Relaxed structures from a DFT study of the gas-phase oxidative addition Ru(CH2CHCHCH2)(CO)2 + SiH2Cl2 → Ru(CH2CHCHCH2)(SiH2Cl)Cl(CO)2

They can include metastable forms and fragments. Learned potentials proposed many of the starting structures.

A free molecule (6 C, 2 Cl, 8 H, 2 O, 1 Ru and 1 Si atoms, singlet), relaxed in ωB97X-D3(BJ):
20
pbc="F F F"
Ru -0.062 -0.242 -0.583
C 2.014 0 0.058
H 2.665 0.667 -0.513
H 2.427 -0.995 0.239
C 1.124 0.587 0.989
H 1.086 1.665 1.153
C 0.114 -0.245 1.594
H -0.647 0.22 2.224
C 0.035 -1.596 1.203
H -0.863 -2.159 1.468
H 0.943 -2.188 1.068
C 0.076 1.088 -1.934
O 0.215 1.891 -2.731
C 0.586 -1.771 -1.69
O 0.905 -2.65 -2.329
Cl -2.256 -1.003 -1.18
Si -1.867 1.238 0.029
H -2.764 0.68 1.059
H -2.578 1.828 -1.119
Cl -1.154 2.983 0.998
